Relaxed structures: P-3m1 Nd2O3(0001) on P63/mmc MoS2(0001)

3 cells of Nd2O3(0001) on 4 of MoS2(0001), with [01-10] along [11-20]; the film is strained by −4.6% and −4.6% in the plane and +6.0% along its normal. The learned potential PET-MAD placed the film on the substrate, for up to three pairs of terminations. DFT then relaxed up to 6 Å on each side of the interface, with the rest of the substrate held and the rest of the film rigid, and the same atoms of each slab alone.

The interface (16 Mo, 24 Nd, 36 O and 32 S atoms), relaxed in r2SCAN+rVV10:
108
Lattice="6.3495 0 0 -3.1748 5.4989 0 0 0 64" pbc="T T F"
S 1.586 0.918 7.712
S 4.761 0.918 7.712
S -0.001 3.667 7.712
S 3.174 3.667 7.712
Mo -0.002 1.833 9.268
Mo 3.173 1.833 9.268
Mo -1.59 4.583 9.268
Mo 1.585 4.583 9.268
S 1.585 0.918 10.823
S 4.76 0.918 10.823
S -0.002 3.668 10.823
S 3.173 3.668 10.823
S 0 1.833 13.873
S 3.175 1.833 13.873
S -1.587 4.582 13.873
S 1.587 4.582 13.873
Mo 1.587 0.916 15.429
Mo 4.762 0.916 15.429
Mo 0 3.666 15.429
Mo 3.175 3.666 15.429
S 0 1.833 16.985
S 3.175 1.833 16.985
S -1.587 4.582 16.985
S 1.587 4.582 16.985
S 1.587 0.916 20.074
S 4.762 0.916 20.074
S 0 3.666 20.074
S 3.175 3.666 20.074
Mo 0 1.833 21.63
Mo 3.175 1.833 21.63
Mo -1.587 4.582 21.63
Mo 1.587 4.582 21.63
S 1.587 0.916 23.186
S 4.762 0.916 23.186
S 0 3.666 23.186
S 3.175 3.666 23.186
S 0.003 1.837 26.254
S 3.177 1.824 26.253
S -1.596 4.582 26.253
S 1.586 4.581 26.254
Mo 1.586 0.915 27.807
Mo 4.769 0.914 27.808
Mo -0.005 3.672 27.808
Mo 3.169 3.658 27.807
S 0.009 1.848 29.36
S 3.182 1.815 29.359
S -1.607 4.582 29.358
S 1.586 4.58 29.368
O 5.793 0.878 32.242
O 2.618 2.731 32.244
O -0.539 4.554 32.246
Nd 3.681 0.891 32.991
Nd 0.506 2.717 32.989
Nd 3.685 4.554 32.99
O 1.565 0.888 34.553
O 4.741 2.72 34.552
O 1.567 4.554 34.558
Nd 5.799 0.886 36.108
Nd 2.624 2.721 36.108
Nd -0.549 4.553 36.108
O 3.682 0.888 36.846
O 0.508 2.72 36.846
O 3.684 4.553 36.846
O 5.799 0.887 38.578
O 2.624 2.72 38.578
O -0.55 4.553 38.578
Nd 3.683 0.887 39.321
Nd 0.508 2.72 39.321
Nd 3.683 4.553 39.321
O 1.569 0.888 40.896
O 4.743 2.721 40.896
O 1.569 4.553 40.896
Nd 5.801 0.887 42.473
Nd 2.626 2.72 42.473
Nd -0.548 4.553 42.473
O 3.685 0.887 43.215
O 0.51 2.72 43.215
O 3.685 4.553 43.215
O 5.799 0.887 44.92
O 2.624 2.72 44.92
O -0.55 4.553 44.92
Nd 3.683 0.887 45.662
Nd 0.508 2.72 45.662
Nd 3.683 4.553 45.662
O 1.569 0.888 47.237
O 4.743 2.721 47.237
O 1.569 4.553 47.237
Nd 5.801 0.887 48.815
Nd 2.626 2.72 48.815
Nd -0.548 4.553 48.815
O 3.685 0.887 49.556
O 0.51 2.72 49.556
O 3.685 4.553 49.556
O 5.8 0.888 51.345
O 2.625 2.721 51.345
O -0.549 4.554 51.345
Nd 3.681 0.887 52.138
Nd 0.506 2.72 52.138
Nd 3.681 4.553 52.138
O 1.572 0.894 53.753
O 4.747 2.727 53.753
O 1.572 4.56 53.753
Nd 5.801 0.889 55.391
Nd 2.627 2.722 55.391
Nd -0.548 4.555 55.391
O 3.685 0.889 56.196
O 0.51 2.722 56.196
O 3.685 4.555 56.196

The strained slab of P-3m1 Nd2O3(0001) alone (24 Nd and 36 O atoms), relaxed in r2SCAN+rVV10:
60
Lattice="6.3495 0 0 -3.1748 5.4989 0 0 0 38.4" pbc="T T F"
O 5.803 0.883 7.342
O 2.628 2.716 7.342
O -0.547 4.549 7.342
Nd 3.686 0.883 8.104
Nd 0.511 2.716 8.104
Nd 3.686 4.549 8.104
O 1.57 0.883 9.675
O 4.745 2.716 9.675
O 1.57 4.549 9.675
Nd 5.803 0.883 11.234
Nd 2.628 2.716 11.234
Nd -0.547 4.549 11.234
O 3.686 0.883 11.975
O 0.511 2.716 11.975
O 3.686 4.549 11.975
O 5.803 0.883 13.709
O 2.628 2.716 13.709
O -0.547 4.549 13.709
Nd 3.686 0.883 14.452
Nd 0.511 2.716 14.452
Nd 3.686 4.549 14.452
O 1.572 0.883 16.027
O 4.747 2.716 16.027
O 1.572 4.549 16.027
Nd 5.804 0.883 17.604
Nd 2.63 2.716 17.604
Nd -0.545 4.549 17.604
O 3.688 0.883 18.346
O 0.513 2.716 18.346
O 3.688 4.549 18.346
O 5.803 0.883 20.051
O 2.628 2.716 20.051
O -0.547 4.549 20.051
Nd 3.686 0.883 20.794
Nd 0.511 2.716 20.794
Nd 3.686 4.549 20.794
O 1.572 0.883 22.369
O 4.747 2.716 22.369
O 1.572 4.549 22.369
Nd 5.804 0.883 23.946
Nd 2.63 2.716 23.946
Nd -0.545 4.549 23.946
O 3.688 0.883 24.688
O 0.513 2.716 24.688
O 3.688 4.549 24.688
O 5.803 0.884 26.477
O 2.629 2.717 26.477
O -0.546 4.55 26.477
Nd 3.684 0.882 27.27
Nd 0.51 2.715 27.27
Nd 3.684 4.548 27.27
O 1.576 0.89 28.884
O 4.75 2.723 28.884
O 1.576 4.556 28.884
Nd 5.805 0.885 30.522
Nd 2.63 2.718 30.522
Nd -0.545 4.551 30.522
O 3.688 0.885 31.327
O 0.514 2.718 31.327
O 3.688 4.551 31.327
